Relaxed structures from a DFT study of Sn substituting for Ni at the Σ5 (310)[001] symmetric tilt grain boundary in CsCl-type NiAl

They can include metastable forms and reference structures, such as a clean host or a free molecule. Learned potentials proposed many of the starting structures, and made any amorphous part.

A slab (Al84Ni83Sn, net moment 1.6 μB), relaxed in r2SCAN with the first 24 atoms held:
168
Lattice="8.5913 0 0 0 9.056 0 0 0 38.56" pbc="T T F"
Al 1.433 8.987 15.665
Al 4.297 8.987 15.665
Al 7.16 8.987 15.665
Al 1.433 2.622 16.239
Al 4.297 2.622 16.239
Al 7.16 2.622 16.239
Ni 0.001 7.125 16.329
Ni 2.865 7.125 16.329
Ni 5.728 7.125 16.329
Ni 0.001 0.925 17.533
Ni 2.865 0.925 17.533
Ni 5.728 0.925 17.533
Al 1.433 5.325 17.505
Al 4.297 5.325 17.505
Al 7.16 5.325 17.505
Ni 0.001 7.131 18.692
Ni 2.865 7.131 18.692
Ni 5.728 7.131 18.692
Al 1.433 2.632 18.786
Al 4.297 2.632 18.786
Al 7.16 2.632 18.786
Al 1.433 8.985 19.389
Al 4.297 8.985 19.389
Al 7.16 8.985 19.389
Sn 0.005 4.844 5.869
Al 1.457 8.847 6.496
Al 4.298 8.813 6.49
Al 7.141 8.847 6.497
Ni 2.734 4.547 6.616
Ni 5.862 4.547 6.616
Al 4.298 2.745 7.249
Al 1.465 2.669 7.304
Al 7.132 2.669 7.303
Ni 0.003 7.138 7.352
Ni 2.856 7.143 7.407
Ni 5.74 7.143 7.407
Ni 0.004 0.875 8.094
Ni 2.899 0.855 8.15
Ni 5.697 0.856 8.149
Al 4.298 5.363 8.256
Al 1.425 5.386 8.37
Al 7.172 5.386 8.368
Ni 0.003 3.527 9.171
Ni 2.862 3.524 9.195
Ni 5.735 3.525 9.194
Al 1.43 8.081 9.169
Al 4.298 8.066 9.169
Al 7.168 8.082 9.169
Al 1.43 1.695 10.023
Al 4.298 1.705 10.027
Al 7.166 1.695 10.022
Ni 2.88 6.277 10.145
Ni 5.717 6.277 10.144
Ni 0.002 6.285 10.161
Al 1.429 4.432 10.989
Al 4.298 4.434 10.975
Al 7.167 4.431 10.989
Ni 0.002 8.953 11
Ni 2.867 8.958 10.993
Ni 5.729 8.958 10.993
Ni 2.861 2.602 11.846
Ni 5.734 2.603 11.845
Ni 0.002 2.59 11.858
Al 1.438 7.176 11.936
Al 4.298 7.18 11.938
Al 7.157 7.176 11.937
Al 1.434 0.803 12.78
Al 4.297 0.807 12.776
Al 7.16 0.803 12.78
Ni 2.869 5.349 12.792
Ni 5.726 5.349 12.791
Ni 0.002 5.352 12.799
Al 1.433 3.538 13.665
Al 4.298 3.538 13.662
Al 7.162 3.538 13.665
Ni 0.002 8.093 13.777
Ni 2.866 8.095 13.776
Ni 5.729 8.095 13.776
Ni 0.001 1.688 14.542
Ni 2.866 1.692 14.535
Ni 5.728 1.693 14.535
Al 1.435 6.257 14.604
Al 4.297 6.258 14.603
Al 7.159 6.257 14.604
Ni 0.001 4.487 15.502
Ni 2.866 4.485 15.504
Ni 5.727 4.485 15.505
Ni 0.001 4.505 19.499
Ni 2.865 4.507 19.499
Ni 5.729 4.507 19.499
Al 1.433 6.27 20.427
Al 4.297 6.27 20.428
Al 7.161 6.27 20.427
Ni 0.001 1.699 20.489
Ni 2.865 1.699 20.489
Ni 5.729 1.699 20.489
Al 1.433 3.563 21.346
Al 4.297 3.563 21.346
Al 7.161 3.563 21.346
Ni 0.001 8.091 21.275
Ni 2.865 8.09 21.275
Ni 5.729 8.09 21.275
Ni 0.002 5.371 22.235
Ni 2.866 5.371 22.235
Ni 5.73 5.371 22.235
Al 1.434 0.814 22.254
Al 4.297 0.814 22.254
Al 7.161 0.814 22.255
Ni 2.866 2.644 23.149
Ni 5.73 2.644 23.149
Al 1.434 7.18 23.131
Al 4.298 7.18 23.131
Al 7.162 7.18 23.131
Ni 0.002 2.644 23.151
Al 1.434 4.463 24.048
Al 4.298 4.463 24.049
Al 7.162 4.463 24.048
Ni 0.003 8.975 24.059
Ni 2.866 8.974 24.059
Ni 5.73 8.974 24.059
Al 1.435 1.742 24.946
Al 4.299 1.742 24.945
Al 7.162 1.742 24.946
Ni 0.003 6.265 24.962
Ni 2.867 6.265 24.961
Ni 5.73 6.265 24.961
Ni 0.003 3.556 25.85
Ni 2.867 3.556 25.85
Ni 5.731 3.556 25.85
Al 1.435 8.072 25.861
Al 4.299 8.072 25.861
Al 7.163 8.072 25.861
Ni 0.003 0.859 26.746
Ni 2.867 0.859 26.747
Ni 5.731 0.859 26.747
Al 1.435 5.347 26.796
Al 4.299 5.347 26.796
Al 7.163 5.347 26.796
Al 1.436 2.677 27.666
Al 4.3 2.677 27.666
Al 7.163 2.677 27.666
Ni 0.004 7.143 27.661
Ni 2.867 7.143 27.661
Ni 5.731 7.143 27.661
Al 1.436 8.982 28.52
Al 4.299 8.982 28.52
Al 7.163 8.982 28.52
Ni 0.004 4.466 28.675
Ni 2.868 4.466 28.676
Ni 5.731 4.466 28.676
Ni 0.004 1.724 29.398
Ni 2.868 1.724 29.398
Ni 5.731 1.724 29.398
Al 1.436 6.288 29.569
Al 4.3 6.288 29.569
Al 7.163 6.288 29.569
Ni 0.004 8.128 30.23
Ni 2.867 8.128 30.23
Ni 5.731 8.128 30.23
Al 1.436 3.506 30.442
Al 4.3 3.506 30.442
Al 7.163 3.506 30.442
Al 1.436 0.706 31.291
Al 4.3 0.706 31.291
Al 7.164 0.706 31.291
Ni 0.004 2.457 32.028
Ni 2.868 2.457 32.028
Ni 5.731 2.457 32.029

A slab (Al84Ni83Sn, net moment 1.6 μB), relaxed in r2SCAN with the first 24 atoms held:
168
Lattice="8.5913 0 0 0 9.056 0 0 0 38.56" pbc="T T F"
Al 1.433 8.987 15.665
Al 4.297 8.987 15.665
Al 7.16 8.987 15.665
Al 1.433 2.622 16.239
Al 4.297 2.622 16.239
Al 7.16 2.622 16.239
Ni 0.001 7.125 16.329
Ni 2.865 7.125 16.329
Ni 5.728 7.125 16.329
Ni 0.001 0.925 17.533
Ni 2.865 0.925 17.533
Ni 5.728 0.925 17.533
Al 1.433 5.325 17.505
Al 4.297 5.325 17.505
Al 7.16 5.325 17.505
Ni 0.001 7.131 18.692
Ni 2.865 7.131 18.692
Ni 5.728 7.131 18.692
Al 1.433 2.632 18.786
Al 4.297 2.632 18.786
Al 7.16 2.632 18.786
Al 1.433 8.985 19.389
Al 4.297 8.985 19.389
Al 7.16 8.985 19.389
Sn 1.269 6.259 5.451
Al 1.369 8.801 6.543
Al 4.362 8.846 6.522
Ni 0.02 4.418 6.626
Ni 2.806 4.541 6.646
Al 7.258 8.605 6.59
Ni 5.748 4.55 6.662
Al 1.466 2.653 7.281
Al 4.308 2.683 7.253
Al 7.11 2.669 7.273
Ni 2.919 7.153 7.39
Ni 5.665 7.134 7.482
Ni 2.863 0.805 8.106
Ni 8.566 0.868 8.145
Ni 5.771 0.828 8.162
Al 1.404 5.409 8.338
Al 4.273 5.351 8.327
Al 7.225 5.447 8.268
Ni 2.866 3.498 9.182
Ni 5.733 3.52 9.203
Ni 8.587 3.518 9.165
Al 1.417 8.057 9.171
Al 4.287 8.077 9.216
Al 7.179 8.053 9.207
Al 1.436 1.689 10.016
Al 4.3 1.69 10.008
Al 7.161 1.699 10.031
Ni 5.738 6.263 10.129
Ni 0.008 6.253 10.187
Ni 2.849 6.281 10.158
Al 1.439 4.419 10.978
Al 4.293 4.433 10.978
Al 7.16 4.428 10.975
Ni 0.006 8.958 10.99
Ni 2.856 8.96 11.007
Ni 5.732 8.962 11.009
Ni 0.003 2.601 11.835
Ni 2.87 2.594 11.834
Ni 5.724 2.6 11.846
Al 4.3 7.176 11.933
Al 7.157 7.178 11.944
Al 1.434 7.184 11.951
Al 1.43 0.807 12.78
Al 4.295 0.805 12.78
Al 7.166 0.806 12.78
Ni 5.728 5.347 12.788
Ni 0.003 5.351 12.781
Ni 2.866 5.354 12.786
Al 1.436 3.535 13.658
Al 4.295 3.538 13.662
Al 7.161 3.537 13.66
Ni 0.001 8.099 13.788
Ni 2.866 8.096 13.785
Ni 5.73 8.097 13.777
Ni 0.002 1.693 14.54
Ni 2.865 1.691 14.537
Ni 5.728 1.692 14.535
Al 1.433 6.257 14.605
Al 4.297 6.257 14.601
Al 7.16 6.256 14.602
Ni 0.002 4.484 15.489
Ni 2.865 4.485 15.502
Ni 5.727 4.484 15.505
Ni 0.002 4.507 19.496
Ni 2.866 4.507 19.499
Ni 5.729 4.507 19.499
Al 1.433 6.27 20.427
Al 4.297 6.27 20.428
Al 7.161 6.27 20.427
Ni 0.001 1.698 20.488
Ni 2.865 1.699 20.488
Ni 5.729 1.699 20.488
Al 1.433 3.563 21.345
Al 4.297 3.563 21.345
Al 7.162 3.563 21.345
Ni 0.002 8.091 21.275
Ni 2.865 8.09 21.275
Ni 5.729 8.091 21.274
Ni 0.002 5.371 22.234
Ni 2.866 5.371 22.235
Ni 5.73 5.371 22.236
Al 1.433 0.814 22.254
Al 4.298 0.814 22.254
Al 7.161 0.814 22.254
Ni 0.003 2.644 23.15
Ni 2.866 2.644 23.148
Ni 5.73 2.644 23.148
Al 1.434 7.18 23.131
Al 4.298 7.18 23.13
Al 7.162 7.18 23.13
Al 1.434 4.463 24.048
Al 4.298 4.463 24.048
Al 7.162 4.463 24.048
Ni 0.003 8.975 24.058
Ni 2.866 8.975 24.058
Ni 5.73 8.975 24.059
Al 1.435 1.742 24.945
Al 4.299 1.743 24.945
Al 7.162 1.742 24.945
Ni 0.003 6.265 24.962
Ni 2.867 6.265 24.961
Ni 5.73 6.265 24.96
Ni 0.003 3.556 25.85
Ni 2.867 3.556 25.85
Ni 5.731 3.556 25.85
Al 1.435 8.072 25.861
Al 4.299 8.072 25.861
Al 7.163 8.072 25.861
Ni 0.003 0.859 26.746
Ni 2.867 0.859 26.746
Ni 5.731 0.859 26.746
Al 1.435 5.347 26.795
Al 4.299 5.347 26.795
Al 7.163 5.347 26.795
Al 1.436 2.676 27.666
Al 4.3 2.677 27.666
Al 7.163 2.676 27.666
Ni 0.004 7.142 27.661
Ni 2.868 7.142 27.66
Ni 5.731 7.143 27.66
Al 1.436 8.982 28.519
Al 4.3 8.982 28.519
Al 7.163 8.982 28.519
Ni 0.004 4.466 28.675
Ni 2.868 4.466 28.675
Ni 5.732 4.466 28.675
Ni 0.004 1.723 29.398
Ni 2.868 1.723 29.398
Ni 5.731 1.723 29.398
Al 1.436 6.288 29.569
Al 4.3 6.288 29.568
Al 7.163 6.288 29.568
Ni 0.004 8.128 30.229
Ni 2.868 8.128 30.229
Ni 5.731 8.128 30.229
Al 1.436 3.506 30.441
Al 4.3 3.506 30.441
Al 7.163 3.506 30.441
Al 1.436 0.706 31.291
Al 4.3 0.706 31.291
Al 7.164 0.706 31.291
Ni 0.004 2.457 32.028
Ni 2.868 2.456 32.028
Ni 5.732 2.456 32.028
